Relaxed point defects in InGa3Se5 (P3m1)

Each is one defect in a periodic cell, named by the atoms that it adds and removes. Nearby atoms may have rearranged, and its site needn't be the most stable one. Unless it was free, the lattice is the bulk crystal's, which may come from another functional.

Ga in place of one Se atom (Ga22In7Se34, charge +2, atomic moments summing to 0.6 μB), loosely relaxed in r2SCAN+rVV10:
63
Lattice="-7.7036 6.6715 0 -9.6295 -3.3358 0 -1.9259 3.3358 17.5434" pbc="T T T"
Se -9.606 -3.316 0.01
Se -3.85 0.036 0.022
Se -5.77 3.362 0.031
Se -7.668 0.017 0.055
Se -11.535 0.055 0.085
Se -9.626 3.331 0.069
Se -13.415 3.363 0.096
Ga -9.613 -1.101 1.074
Ga -5.753 -1.075 1.12
Ga -15.395 2.263 1.091
Ga -7.685 2.257 1.097
Ga -3.847 2.25 1.073
Ga -9.621 5.592 1.064
Ga -11.531 2.253 1.22
Se -9.598 -1.107 3.443
Se -4.019 2.325 3.426
Se -9.635 5.534 3.436
Se -5.643 -1.062 3.486
Se -7.727 2.104 3.456
Se -15.378 2.221 3.46
Se -11.556 2.203 3.587
In -2.072 1.185 4.786
In -7.684 4.341 4.923
In -15.281 4.468 4.94
In -13.458 1.065 5.348
In -9.649 1.069 5.257
In -5.829 1.097 5.28
In -11.574 4.379 5.301
Se -11.504 -0.202 6.61
Se -7.747 -0.147 6.614
Se -5.877 3.356 6.635
Se -11.416 6.698 6.593
Se -13.597 3.313 6.656
Se -9.56 3.37 6.683
Ga -8.716 5.992 7.365
Se -11.55 2.224 9.74
Se -7.685 2.224 9.769
Se -3.851 2.235 9.762
Se -17.319 5.565 9.76
Se -13.478 5.576 9.755
Se -5.78 5.583 9.765
Se -9.605 5.579 9.909
Ga -13.484 1.125 10.867
Ga -9.629 1.129 10.873
Ga -5.771 1.115 10.892
Ga -11.632 4.409 10.892
Ga -7.636 4.416 10.924
Ga -15.405 4.468 10.887
Ga -9.632 7.881 10.919
Ga -9.63 1.13 13.314
Ga -5.774 1.125 13.326
Ga -15.398 4.467 13.323
Ga -11.556 4.457 13.329
Ga -3.854 4.469 13.312
Ga -9.629 7.816 13.346
Ga -7.692 4.459 13.352
Se -11.545 2.234 14.439
Se -7.693 2.231 14.444
Se -3.846 2.251 14.447
Se -17.312 5.583 14.44
Se -13.465 5.574 14.442
Se -9.623 5.577 14.434
Se -5.759 5.582 14.448

Ga in place of one Se atom (Ga22In7Se34, charge -2, atomic moments summing to 0.6 μB), relaxed in r2SCAN+rVV10:
63
Lattice="-7.7036 6.6715 0 -9.6295 -3.3358 0 -1.9259 3.3358 17.5434" pbc="T T T"
Se -11.566 0.028 -0.001
Se -3.872 0.043 0.037
Se -9.673 3.34 0.005
Se -13.572 3.409 0.037
Se -9.69 -3.232 0.075
Se -7.762 0.024 0.05
Ga -5.826 -1.018 1.118
Ga -15.513 2.274 1.11
Ga -11.659 2.251 1.08
Ga -7.716 2.26 1.082
Ga -3.899 2.332 1.053
Ga -9.645 5.56 1.08
Ga -9.696 -1.008 1.45
Se -5.889 -1.186 3.44
Se -11.405 2.055 3.388
Se -7.736 2.185 3.39
Se -3.772 2.22 3.359
Se -15.421 2.394 3.423
Se -9.65 5.606 3.396
Ga -9.747 -0.968 3.94
In -13.42 1.081 5.038
In -5.72 1.095 4.996
In -11.52 4.397 4.983
In -7.666 4.457 4.994
In -1.77 1.133 5.559
In -15.498 4.529 5.649
In -9.534 0.997 5.703
Se -5.753 3.317 6.431
Se -13.378 3.287 6.519
Se -11.567 6.601 6.514
Se -9.6 3.435 6.558
Se -11.706 0.077 6.929
Se -7.387 0.105 6.946
Se -7.653 6.41 6.913
Se -11.538 2.218 9.743
Se -7.69 2.226 9.735
Se -3.854 2.204 9.715
Se -17.324 5.541 9.72
Se -5.747 5.535 9.739
Se -13.451 5.528 9.76
Se -9.629 5.534 9.751
Ga -13.465 1.092 10.839
Ga -9.623 1.1 10.825
Ga -5.776 1.101 10.833
Ga -15.406 4.433 10.832
Ga -7.695 4.443 10.84
Ga -9.64 7.771 10.819
Ga -11.547 4.425 10.881
Ga -9.632 1.095 13.259
Ga -5.791 1.079 13.264
Ga -15.41 4.416 13.265
Ga -11.557 4.418 13.305
Ga -7.705 4.444 13.269
Ga -3.832 4.418 13.271
Ga -9.639 7.76 13.257
Se -11.538 2.191 14.419
Se -7.7 2.212 14.382
Se -3.852 2.191 14.39
Se -17.329 5.536 14.376
Se -13.49 5.534 14.409
Se -9.619 5.547 14.409
Se -5.755 5.53 14.393
Se -7.752 6.748 17.495

Se in place of one In atom (Ga21In6Se36, charge +1), loosely relaxed in r2SCAN+rVV10:
63
Lattice="-7.7036 6.6715 0 -9.6295 -3.3358 0 -1.9259 3.3358 17.5434" pbc="T T T"
Se -11.547 0.008 0.056
Se -7.696 -0.019 0.08
Se -3.844 -0.012 0.061
Se -17.316 3.337 0.088
Se -13.494 3.326 0.083
Se -9.629 3.329 0.073
Se -5.786 3.33 0.058
Ga -11.571 2.23 1.134
Ga -7.711 2.209 1.128
Ga -3.855 2.223 1.099
Ga -9.622 5.558 1.129
Ga -9.645 -1.103 1.154
Ga -5.771 -1.117 1.155
Ga -15.415 2.202 1.173
Se -3.853 2.237 3.438
Se -5.774 -1.152 3.494
Se -9.585 -1.141 3.497
Se -11.564 2.211 3.478
Se -7.681 2.21 3.47
Se -15.408 2.254 3.51
Se -9.618 5.58 3.472
In -9.634 1.087 5.111
In -5.721 1.061 5.126
In -1.921 1.165 5.129
In -11.541 4.439 5.127
In -7.699 4.435 5.128
In -13.55 1.09 5.158
Se -15.405 4.45 5.436
Se -11.592 0.047 6.579
Se -9.633 3.306 6.576
Se -5.828 3.267 6.591
Se -11.493 6.636 6.585
Se -7.697 -0.094 6.672
Se -13.585 3.384 6.677
Se -7.655 6.72 6.661
Se -11.562 2.241 9.762
Se -7.696 2.227 9.761
Se -3.852 2.237 9.761
Se -17.334 5.564 9.78
Se -13.479 5.571 9.775
Se -9.615 5.569 9.752
Se -5.775 5.564 9.764
Ga -13.491 1.121 10.876
Ga -9.637 1.125 10.864
Ga -5.779 1.122 10.878
Ga -15.412 4.45 10.879
Ga -11.553 4.466 10.867
Ga -7.707 4.456 10.868
Ga -9.649 7.79 10.872
Ga -9.646 1.128 13.299
Ga -5.79 1.129 13.311
Ga -15.412 4.469 13.311
Ga -11.553 4.456 13.303
Ga -7.713 4.452 13.303
Ga -3.851 4.454 13.31
Ga -9.632 7.795 13.306
Se -11.551 2.235 14.434
Se -7.71 2.231 14.43
Se -3.845 2.229 14.431
Se -17.331 5.579 14.427
Se -13.468 5.572 14.423
Se -9.624 5.569 14.427
Se -5.775 5.569 14.415

Se in place of one In atom (Ga21In6Se36, charge -1), loosely relaxed in r2SCAN+rVV10:
63
Lattice="-7.7036 6.6715 0 -9.6295 -3.3358 0 -1.9259 3.3358 17.5434" pbc="T T T"
Se -11.546 -0.111 0.077
Se -3.861 -0.147 0.068
Se -13.479 3.248 0.06
Se -9.624 3.205 0.065
Se -7.694 6.589 0.056
Se -7.718 -0.17 0.151
Ga -15.41 1.936 1.126
Ga -11.598 2.133 1.132
Ga -7.697 2.085 1.126
Ga -3.877 2.1 1.091
Ga -9.598 5.463 1.08
Ga -5.771 -1.255 1.245
Ga -9.67 -1.247 1.256
Se -3.919 2.234 3.417
Se -15.424 2.448 3.402
Se -9.622 5.617 3.414
Se -11.474 2.239 3.457
Se -7.69 2.201 3.455
Se -9.531 -1.122 3.573
Se -5.891 -1.119 3.559
In -13.523 1.232 5.007
In -7.685 4.493 5.026
In -11.622 4.563 5.048
In -1.896 1.254 5.079
In -9.557 1.101 5.308
In -5.809 1.128 5.283
Se -15.435 4.152 5.711
Se -9.732 3.459 6.487
Se -5.758 3.468 6.509
Se -11.63 0.095 6.555
Se -11.453 6.735 6.559
Se -7.767 6.608 6.742
Se -13.473 3.363 6.774
Se -7.671 0.412 6.918
Se -9.632 -1.078 9.717
Se -11.556 2.252 9.73
Se -3.862 2.254 9.73
Se -13.484 5.599 9.724
Se -9.626 5.59 9.746
Se -7.707 2.284 9.756
Se -5.786 5.587 9.758
Ga -13.487 1.136 10.837
Ga -9.635 1.14 10.838
Ga -5.797 1.147 10.842
Ga -15.418 4.488 10.831
Ga -11.573 4.481 10.833
Ga -9.64 7.82 10.832
Ga -7.722 4.482 10.875
Ga -9.642 1.119 13.271
Ga -5.79 1.123 13.272
Ga -15.416 4.461 13.267
Ga -11.569 4.458 13.266
Ga -7.716 4.472 13.298
Ga -3.853 4.452 13.27
Ga -9.643 7.798 13.268
Se -11.553 2.233 14.396
Se -7.709 2.231 14.402
Se -3.853 2.228 14.4
Se -17.332 5.56 14.405
Se -13.484 5.566 14.397
Se -9.649 5.576 14.403
Se -5.76 5.573 14.4
Se -7.718 6.406 17.442

Se in place of one In atom (Ga21In6Se36, charge -3), relaxed in r2SCAN+rVV10:
63
Lattice="-7.7036 6.6715 0 -9.6295 -3.3358 0 -1.9259 3.3358 17.5434" pbc="T T T"
Se -4.05 0.025 0.024
Se -11.69 0.148 0.029
Se -9.619 3.37 0.015
Se -7.802 -0.04 0.075
Se -13.581 3.396 0.157
Ga -7.677 2.218 1.048
Ga -9.733 5.683 0.956
Ga -9.846 -1.09 1.059
Ga -3.986 2.279 1.058
Ga -11.632 2.371 1.077
Ga -5.87 -1.1 1.223
Ga -15.841 2.407 1.539
Se -9.446 5.554 3.277
Se -9.399 -1.303 3.352
Se -11.605 2.197 3.402
Se -7.627 2.358 3.386
Se -3.859 2.375 3.379
Se -5.918 -1.219 3.545
Se -15.154 2.207 4.012
In -9.553 1.054 4.767
In -1.908 1.179 4.798
In -11.413 4.495 4.889
In -5.723 1.077 4.98
In -7.41 4.621 5.524
In -13.498 1.309 5.781
Se -11.391 0.006 6.436
Se -9.459 3.266 6.367
Se -11.461 6.71 6.399
Se -7.747 0.241 6.685
Se -15.326 4.476 6.748
Se -8.081 6.844 6.808
Se -5.711 3.114 6.898
Se -12.866 3.56 6.965
Se -3.826 2.148 9.738
Se -7.714 2.162 9.747
Se -17.327 5.515 9.743
Se -13.473 5.531 9.728
Se -9.609 5.487 9.707
Se -5.76 5.49 9.725
Se -11.516 2.142 9.762
Ga -13.467 1.04 10.842
Ga -5.786 1.066 10.842
Ga -15.405 4.394 10.81
Ga -11.548 4.406 10.815
Ga -7.702 4.383 10.843
Ga -9.617 7.707 10.838
Ga -9.623 1.045 10.893
Ga -11.561 4.389 13.24
Ga -9.627 1.042 13.31
Ga -5.789 1.051 13.263
Ga -15.413 4.385 13.251
Ga -7.709 4.389 13.277
Ga -3.851 4.379 13.274
Ga -9.622 7.697 13.269
Se -3.845 2.14 14.37
Se -11.555 2.185 14.382
Se -7.69 2.168 14.411
Se -17.326 5.481 14.412
Se -13.48 5.495 14.376
Se -9.635 5.482 14.401
Se -5.765 5.497 14.393
Se -2.414 3.63 17.213
Se -7.766 6.685 17.527

Se in place of one Ga atom (Ga20In7Se36, charge +1), relaxed in r2SCAN+rVV10:
63
Lattice="-7.7036 6.6715 0 -9.6295 -3.3358 0 -1.9259 3.3358 17.5434" pbc="T T T"
Se -11.559 -0.01 0.139
Se -7.703 -0.013 0.135
Se -3.846 0.009 0.142
Se -13.475 3.315 0.121
Se -9.632 3.313 0.137
Se -5.762 3.316 0.132
Se -7.693 6.656 0.126
Ga -9.638 -1.123 1.214
Ga -5.779 -1.129 1.202
Ga -15.41 2.209 1.207
Ga -11.568 2.211 1.228
Ga -7.701 2.215 1.213
Ga -9.632 5.546 1.206
Ga -3.853 2.223 1.253
Se -9.634 -1.104 3.546
Se -5.768 -1.103 3.532
Se -15.396 2.228 3.535
Se -7.694 2.224 3.545
Se -9.631 5.576 3.534
Se -11.545 2.221 3.559
Se -3.845 2.23 3.589
In -11.558 4.444 5.236
In -15.411 4.451 5.218
In -7.713 4.456 5.215
In -13.487 1.124 5.282
In -9.617 1.111 5.271
In -5.782 1.101 5.273
In -1.918 1.109 5.292
Se -9.635 3.342 6.648
Se -11.558 0 6.692
Se -7.707 -0.025 6.678
Se -5.803 3.341 6.661
Se -13.498 3.354 6.662
Se -11.562 6.657 6.678
Se -7.689 6.662 6.66
Se -9.889 -1.016 9.655
Se -7.747 2.181 9.681
Se -11.576 2.289 9.662
Se -3.885 2.286 9.655
Se -5.761 5.252 9.675
Se -9.562 5.561 9.678
Se -13.217 5.697 9.717
Se -15.416 4.466 10.519
Ga -13.397 1.094 10.849
Ga -9.713 1.188 10.801
Ga -5.772 1.236 10.822
Ga -7.746 4.364 10.84
Ga -11.426 4.453 10.845
Ga -9.753 7.755 10.804
Ga -15.417 4.446 13.135
Ga -9.642 1.17 13.229
Ga -5.794 1.191 13.243
Ga -9.7 7.759 13.228
Ga -11.506 4.417 13.263
Ga -7.756 4.426 13.261
Ga -3.796 4.438 13.268
Se -17.312 5.543 14.218
Se -13.507 5.553 14.221
Se -5.771 5.6 14.252
Se -11.533 2.223 14.438
Se -7.714 2.227 14.418
Se -3.849 2.233 14.417
Se -9.631 5.576 14.417

Se in place of one Ga atom (Ga20In7Se36, charge +3), relaxed in r2SCAN+rVV10:
63
Lattice="-7.7036 6.6715 0 -9.6295 -3.3358 0 -1.9259 3.3358 17.5434" pbc="T T T"
Se -5.729 3.178 0.248
Se -13.437 3.264 0.205
Se -9.623 3.251 0.247
Se -7.759 6.607 0.218
Se -11.559 -0.132 0.275
Se -7.719 -0.125 0.278
Se -3.861 -0.09 0.282
Ga -15.416 2.129 1.14
Ga -11.55 2.105 1.293
Ga -7.711 2.121 1.3
Ga -9.646 -1.213 1.384
Ga -5.79 -1.214 1.352
Ga -3.825 2.097 1.398
Ga -9.653 5.462 1.351
Se -15.594 2.32 3.467
Se -7.681 2.164 3.64
Se -5.777 -1.112 3.704
Se -11.53 2.167 3.653
Se -9.691 5.59 3.712
Se -9.663 -1.131 3.755
Se -3.793 2.13 3.811
In -13.729 1.224 4.918
In -7.762 4.383 5.239
In -9.594 1.089 5.391
In -11.585 4.405 5.355
In -15.39 4.45 5.37
In -5.808 1.125 5.457
In -1.853 1.117 5.588
Se -13.479 3.156 6.683
Se -5.718 3.428 6.692
Se -7.697 -0.038 6.814
Se -9.645 3.311 6.751
Se -7.637 6.529 6.769
Se -11.659 6.582 6.995
Se -11.449 -0.043 7.2
Se -10.014 -0.844 9.037
Se -13.19 5.773 9.243
Se -7.712 2.328 9.544
Se -11.6 2.432 9.589
Se -3.966 2.404 9.575
Se -9.518 5.665 9.575
Se -5.727 5.706 9.701
Ga -9.71 1.208 10.511
Ga -5.809 1.183 10.608
Ga -11.477 4.641 10.641
Ga -9.714 7.952 10.553
Ga -7.711 4.499 10.736
Ga -13.406 1.226 10.76
Se -15.36 4.499 10.81
Ga -9.61 1.103 12.975
Ga -9.62 7.83 13.011
Ga -5.782 1.112 13.059
Ga -11.539 4.5 13.083
Ga -7.706 4.453 13.15
Ga -3.807 4.468 13.167
Ga -15.364 4.364 13.29
Se -7.706 2.196 14.171
Se -3.835 2.211 14.19
Se -11.469 2.254 14.178
Se -17.303 5.572 14.152
Se -13.457 5.578 14.23
Se -9.616 5.63 14.191
Se -5.752 5.515 14.313

Se in place of one Ga atom (Ga20In7Se36, charge -1), relaxed in r2SCAN+rVV10:
63
Lattice="-7.7036 6.6715 0 -9.6295 -3.3358 0 -1.9259 3.3358 17.5434" pbc="T T T"
Se -11.555 -0.006 0.022
Se -7.703 -0.012 0.046
Se -3.862 -0.037 0.037
Se -13.49 3.3 0.02
Se -9.631 3.325 0.047
Se -5.789 3.326 0.014
Se -7.714 6.667 0.049
Ga -9.643 -1.112 1.118
Ga -5.788 -1.144 1.116
Ga -15.426 2.205 1.11
Ga -11.57 2.207 1.114
Ga -7.711 2.22 1.117
Ga -3.867 2.209 1.082
Ga -9.648 5.55 1.127
Se -9.63 -1.107 3.449
Se -5.781 -1.118 3.45
Se -15.407 2.23 3.442
Se -11.551 2.228 3.447
Se -7.701 2.227 3.45
Se -3.852 2.22 3.422
Se -9.627 5.561 3.457
In -13.485 1.105 5.158
In -9.632 1.103 5.178
In -5.78 1.11 5.167
In -1.929 1.104 5.169
In -15.411 4.447 5.173
In -11.563 4.447 5.175
In -7.708 4.448 5.166
Se -11.569 -0.013 6.576
Se -7.709 -0.007 6.588
Se -13.493 3.325 6.579
Se -9.642 3.326 6.577
Se -5.79 3.335 6.576
Se -11.568 6.668 6.587
Se -7.71 6.667 6.583
Se -11.568 2.198 9.732
Se -9.575 5.521 9.744
Se -9.665 -1.108 9.816
Se -7.705 2.219 9.789
Se -3.874 2.256 9.767
Se -13.428 5.558 9.802
Se -5.759 5.627 9.924
Ga -9.663 1.133 10.904
Ga -5.785 1.121 10.907
Ga -11.488 4.396 10.855
Ga -15.406 4.566 10.923
Ga -9.706 7.736 10.86
Ga -13.454 1.12 10.98
Ga -7.69 4.425 10.977
Ga -9.735 1.098 13.326
Ga -5.8 1.104 13.328
Ga -11.365 4.389 13.268
Se -15.399 5.195 13.284
Ga -9.824 7.689 13.272
Ga -7.545 4.386 13.413
Ga -3.886 4.469 13.42
Se -7.759 2.101 14.449
Se -3.901 2.213 14.443
Se -9.501 5.502 14.42
Se -17.724 5.598 14.392
Se -13.053 5.631 14.429
Se -11.562 2.266 14.482
Se -5.737 5.356 14.609

Se in place of one Ga atom (Ga20In7Se36, charge -3), loosely relaxed in r2SCAN+rVV10:
63
Lattice="-7.7036 6.6715 0 -9.6295 -3.3358 0 -1.9259 3.3358 17.5434" pbc="T T T"
Se -11.702 0.234 0.044
Se -7.535 0.243 0.042
Se -3.735 0.189 0.183
Se -13.524 3.563 0.191
Se -9.7 3.469 0.251
Se -5.804 3.551 0.283
Ga -5.76 -0.847 1.139
Ga -9.369 5.954 1.145
Ga -11.633 2.299 1.176
Ga -7.727 2.332 1.151
Ga -3.838 2.467 1.166
Ga -15.63 2.641 1.153
Se -9.606 -2.116 1.552
Se -5.815 -1.094 3.498
Se -7.732 2.227 3.547
Se -3.803 2.212 3.531
Se -9.61 5.54 3.53
Se -15.382 2.213 3.553
Se -11.559 2.201 3.563
Se -9.621 -1.1 3.749
In -5.779 1.093 5.14
In -11.58 4.444 5.135
In -13.479 1.069 5.219
In -7.691 4.45 5.191
In -1.879 1.046 5.267
In -15.458 4.381 5.28
In -9.614 1.155 5.36
Se -13.467 3.321 6.647
Se -5.793 3.288 6.643
Se -11.581 6.652 6.628
Se -11.57 -0.029 6.707
Se -7.667 -0.016 6.695
Se -9.662 3.391 6.676
Se -7.71 6.588 6.775
Se -11.554 2.184 9.719
Se -7.716 2.197 9.689
Se -3.849 2.186 9.709
Se -17.316 5.524 9.725
Se -13.457 5.511 9.671
Se -9.63 5.522 9.721
Se -5.765 5.496 9.706
Ga -13.482 1.071 10.835
Ga -9.633 1.083 10.825
Ga -5.802 1.064 10.777
Ga -15.38 4.395 10.789
Ga -11.561 4.412 10.831
Ga -7.71 4.407 10.824
Ga -9.634 7.75 10.819
Ga -5.808 1.07 13.201
Ga -15.37 4.404 13.217
Ga -9.627 7.752 13.249
Ga -9.638 1.086 13.259
Ga -11.559 4.418 13.264
Ga -7.705 4.42 13.261
Ga -3.853 4.421 13.269
Se -3.885 2.166 14.326
Se -17.279 5.507 14.328
Se -11.547 2.2 14.397
Se -7.695 2.187 14.367
Se -13.476 5.54 14.366
Se -9.619 5.542 14.378
Se -5.772 5.531 14.38
Se -9.624 9.535 16.87

Se in place of one Ga atom (Ga20In7Se36, charge -5), relaxed in r2SCAN+rVV10:
63
Lattice="-7.7036 6.6715 0 -9.6295 -3.3358 0 -1.9259 3.3358 17.5434" pbc="T T T"
Se -9.785 -3.156 0.132
Se -7.61 0.04 0.135
Se -13.564 3.355 0.102
Se -9.712 3.5 0.101
Se -3.887 0.102 0.172
Ga -15.593 2.257 1.007
Ga -9.616 -0.955 1.149
Ga -11.582 2.275 1.054
Ga -7.805 2.326 1.102
Ga -3.893 2.822 1.054
Ga -5.698 -1.066 1.179
Ga -9.743 5.694 1.207
Se -15.458 2.121 3.376
Se -11.628 2.126 3.414
Se -7.712 2.123 3.44
Se -9.708 -1.178 3.485
Se -5.821 -1.195 3.526
Se -3.872 1.968 3.584
Se -9.694 5.508 3.553
In -13.541 0.89 5.077
In -9.68 1 5.135
In -15.466 4.337 5.128
In -7.753 4.327 5.107
In -11.616 4.33 5.203
In -5.73 1.005 5.298
In -2.074 1.041 5.371
Se -13.564 3.156 6.526
Se -7.751 -0.105 6.582
Se -9.669 3.209 6.582
Se -5.873 3.269 6.619
Se -7.747 6.557 6.576
Se -11.613 0.004 6.662
Se -11.609 6.465 6.798
Se -9.736 -1.036 9.438
Se -5.718 5.395 9.475
Se -13.459 5.53 9.72
Se -7.705 2.178 9.841
Se -11.543 2.197 9.897
Se -3.858 2.21 9.867
Se -9.544 5.542 9.898
Ga -15.548 4.352 10.404
Ga -9.609 0.971 10.94
Ga -7.535 4.457 10.926
Ga -9.519 7.852 10.91
Ga -5.798 1.044 10.968
Ga -13.565 1.149 10.977
Ga -11.562 4.452 10.959
Se -16.034 4.125 12.589
Ga -7.358 4.66 13.347
Ga -9.241 7.876 13.327
Ga -9.59 1.004 13.397
Ga -11.571 4.582 13.377
Ga -13.432 7.723 13.396
Ga -3.91 4.482 13.452
Se -7.668 2.23 14.336
Se -3.757 2.184 14.305
Se -11.498 2.314 14.325
Se -9.446 5.575 14.287
Se -13.345 5.631 14.523
Se -5.623 5.269 14.897
Se -17.629 5.869 14.888
Se -8.181 6.877 17.334
Se -13.069 3.587 17.362

Se in place of one Ga atom (Ga20In7Se36, charge +4, atomic moments summing to 0.7 μB), loosely relaxed in r2SCAN+rVV10:
63
Lattice="-7.7036 6.6715 0 -9.6295 -3.3358 0 -1.9259 3.3358 17.5434" pbc="T T T"
Se -13.446 3.269 0.242
Se -7.76 6.602 0.247
Se -11.566 -0.117 0.292
Se -7.711 -0.112 0.304
Se -3.863 -0.086 0.308
Se -5.737 3.191 0.283
Se -9.626 3.266 0.281
Ga -15.419 2.136 1.186
Ga -11.553 2.116 1.317
Ga -7.719 2.13 1.33
Ga -9.647 -1.207 1.374
Ga -5.79 -1.207 1.382
Ga -3.829 2.103 1.408
Ga -9.658 5.48 1.382
Se -15.61 2.309 3.519
Se -9.61 -1.12 3.749
Se -5.784 -1.125 3.744
Se -11.534 2.161 3.684
Se -7.683 2.156 3.679
Se -3.807 2.123 3.833
Se -9.686 5.554 3.76
In -13.728 1.212 4.938
In -7.748 4.349 5.304
In -9.606 1.086 5.407
In -15.387 4.421 5.42
In -11.601 4.392 5.384
In -5.812 1.1 5.477
In -1.797 1.122 5.467
Se -13.479 3.129 6.723
Se -5.7 3.395 6.74
Se -7.714 -0.049 6.838
Se -9.658 3.297 6.796
Se -7.675 6.526 6.793
Se -11.67 6.563 7.073
Se -11.469 -0.082 7.177
Se -10.007 -0.844 9.008
Se -13.167 5.78 9.133
Se -7.708 2.329 9.52
Se -11.597 2.429 9.554
Se -3.946 2.421 9.589
Se -9.513 5.667 9.573
Se -5.734 5.723 9.663
Ga -9.715 1.207 10.488
Ga -9.689 7.956 10.533
Ga -5.792 1.18 10.558
Ga -11.485 4.637 10.598
Ga -13.415 1.257 10.734
Ga -7.694 4.505 10.7
Se -15.346 4.522 10.769
Ga -9.615 1.112 12.958
Ga -5.783 1.113 13.023
Ga -11.552 4.495 13.05
Ga -9.605 7.837 12.997
Ga -7.705 4.459 13.136
Ga -3.814 4.48 13.149
Ga -15.373 4.385 13.251
Se -7.701 2.204 14.127
Se -3.837 2.216 14.137
Se -17.302 5.587 14.135
Se -9.622 5.628 14.141
Se -11.475 2.26 14.151
Se -13.46 5.585 14.191
Se -5.756 5.531 14.274

Se in place of one Ga atom (Ga20In7Se36, charge +2, atomic moments summing to 0.7 μB), loosely relaxed in r2SCAN+rVV10:
63
Lattice="-7.7036 6.6715 0 -9.6295 -3.3358 0 -1.9259 3.3358 17.5434" pbc="T T T"
Se -5.745 3.228 0.14
Se -13.421 3.284 0.137
Se -11.52 -0.089 0.2
Se -7.72 -0.096 0.235
Se -3.845 -0.063 0.2
Se -9.603 3.266 0.16
Se -7.74 6.669 0.168
Ga -15.408 2.163 1.078
Ga -11.529 2.142 1.238
Ga -7.693 2.157 1.247
Ga -5.774 -1.185 1.273
Ga -3.828 2.158 1.271
Ga -9.627 5.479 1.261
Ga -9.641 -1.167 1.381
Se -15.557 2.368 3.401
Se -5.758 -1.127 3.616
Se -11.453 2.181 3.59
Se -7.661 2.163 3.581
Se -3.742 2.169 3.642
Se -9.623 5.61 3.599
Se -9.618 -1.119 3.763
In -13.673 1.24 4.804
In -7.698 4.396 5.168
In -5.711 1.132 5.307
In -11.502 4.449 5.257
In -9.53 1.071 5.44
In -15.31 4.457 5.413
In -1.809 1.112 5.565
Se -13.36 3.151 6.611
Se -5.641 3.424 6.585
Se -9.583 3.339 6.692
Se -7.569 6.525 6.733
Se -7.564 -0.007 6.793
Se -11.535 6.644 6.76
Se -11.404 -0.027 7.21
Se -10.019 -0.864 9.063
Se -13.336 5.712 9.517
Se -7.749 2.299 9.606
Se -4.015 2.381 9.63
Se -9.591 5.64 9.631
Se -11.642 2.405 9.655
Se -5.795 5.674 9.795
Ga -9.745 1.187 10.57
Ga -9.741 7.931 10.591
Ga -5.848 1.161 10.715
Ga -11.548 4.618 10.735
Ga -13.451 1.195 10.832
Ga -7.775 4.469 10.79
Se -15.703 4.387 10.999
Ga -9.642 1.081 13.045
Ga -5.829 1.117 13.144
Ga -9.651 7.821 13.062
Ga -7.752 4.433 13.208
Ga -3.841 4.441 13.245
Ga -11.562 4.461 13.156
Ga -15.435 4.315 13.43
Se -11.502 2.22 14.263
Se -7.76 2.188 14.264
Se -3.86 2.189 14.276
Se -13.5 5.548 14.29
Se -17.363 5.563 14.261
Se -9.648 5.623 14.263
Se -5.792 5.455 14.419

Se in place of one Ga atom (Ga20In7Se36, charge -2, atomic moments summing to 0.6 μB), loosely relaxed in r2SCAN+rVV10:
63
Lattice="-7.7036 6.6715 0 -9.6295 -3.3358 0 -1.9259 3.3358 17.5434" pbc="T T T"
Se -3.791 -0.007 0.102
Se -9.709 3.253 0.122
Se -13.537 3.423 0.126
Se -5.804 3.326 0.159
Ga -5.824 -1.007 1.113
Ga -11.682 2.119 1.093
Ga -7.731 2.184 1.123
Ga -15.501 2.28 1.113
Ga -3.795 2.274 1.094
Ga -9.566 5.524 1.061
Se -9.317 -1.605 1.73
Se -9.56 5.673 3.425
Se -5.862 -1.086 3.472
Se -11.483 2.17 3.457
Se -7.76 2.189 3.492
Se -3.731 2.215 3.465
Se -15.398 2.334 3.477
Se -9.542 -1.062 3.97
In -11.551 4.486 4.945
In -13.473 1.13 5.058
In -5.749 1.157 5.069
In -7.661 4.476 5.053
In -1.893 1.139 5.446
In -9.598 1.171 5.533
In -15.419 4.491 5.558
Se -5.763 3.362 6.536
Se -13.366 3.324 6.577
Se -9.657 3.508 6.577
Se -11.615 6.633 6.569
Se -11.654 0.079 6.771
Se -7.565 0.124 6.827
Se -7.718 6.537 6.8
Se -11.552 2.22 9.74
Se -7.719 2.235 9.717
Se -3.859 2.214 9.713
Se -13.476 5.54 9.73
Se -5.776 5.545 9.732
Se -17.332 5.55 9.733
Se -9.644 5.555 9.744
Ga -13.489 1.097 10.836
Ga -9.635 1.107 10.84
Ga -5.801 1.109 10.808
Ga -15.413 4.434 10.839
Ga -7.722 4.443 10.842
Ga -9.648 7.785 10.837
Ga -11.567 4.438 10.858
Ga -5.799 1.101 13.239
Ga -9.648 1.108 13.274
Ga -15.414 4.43 13.271
Ga -11.57 4.438 13.288
Ga -7.718 4.447 13.272
Ga -3.861 4.439 13.271
Ga -9.645 7.773 13.27
Se -11.562 2.212 14.411
Se -7.703 2.214 14.377
Se -3.872 2.205 14.373
Se -17.329 5.545 14.381
Se -5.781 5.539 14.391
Se -13.491 5.564 14.384
Se -9.633 5.558 14.399
Se -9.647 9.694 17.313
Se -13.739 3.46 17.395
Se -9.492 3.45 17.482
